Orthorhombic Mg6SbPAs2 from first principles

This crystal was derived from Mg3PAs (Pmm2; itself a randomly generated crystal) by replacing 50% of the P by Sb in an ordered pattern.

How was it computed?
PBEsol: plane-wave DFT (VASP), gave the structure
PBE0: hybrid DFT (VASP), at the PBEsol geometry
PET-OMat-S: machine-learned potential, relaxed for itself

Computing times, on virtual CPUs of a shared server
Method | k-points | One run
PBEsol (VASP) | 5×5×4 | 2.7 min on 1 CPU
r2SCAN+D3(BJ) (VASP) | 5×5×4 | 4.8 min on 2 CPUs
PBE0 (VASP) | 3×3×2 | 7.7 min on 1 CPU
PET-OMat-S | n/a | under 1 s on 1 CPU
One run is the wall time to compute the 10-atom cell from scratch, at fixed geometry with those k-points, plus any analysis of its bands, orbitals and charges, which differs between methods.

The formation energy's elemental references include orthorhombic P.

What does the calculation predict?
Property | Method and value
Band gap (eV) | PBEsol gives 0.90, PBE0 gives 2.29
Formation energy (eV/atom) | PBEsol gives −0.496, PET-OMat-S gives −0.511
Volume per atom (Å³) | PBEsol gives 24.31, PET-OMat-S gives 24.94
Bulk modulus (GPa) | PBEsol gives 46, PET-OMat-S gives 43
Harmonic-mean electron mass (m_e) | PBEsol gives 0.167

In PBEsol the gap is nearly direct in this ordered cell; the valence edge is mainly Sb p, As p and P p; the conduction edge is mainly As s and Mg s. r2SCAN+D3(BJ) in the program VASP disagrees on the harmonic-mean electron mass, giving 0.282 m_e.

What is known of its stability?
At 0 K, PBEsol finds no imaginary vibration at the zone centre. Its PBEsol energy of mixing from Mg3PAs and Mg3SbAs in the Pm structure is −4 meV/atom.

Where are the atoms?
data_Mg6SbPAs2
_symmetry_space_group_name_H-M 'Fmm2'
_symmetry_Int_Tables_number 42
_cell_length_a 8.681
_cell_length_b 8.862
_cell_length_c 12.639
_cell_angle_alpha 90
_cell_angle_beta 90
_cell_angle_gamma 90
loop_
_atom_site_label
_atom_site_fract_x
_atom_site_fract_y
_atom_site_fract_z
Mg1 0 0.2446 0.3152
Mg2 0.246 0 0.3099
Mg3 0 0.2833 0.0657
Sb1 0 0 0.9515
P1 0 0 0.4267
As1 0.25 0.25 0.192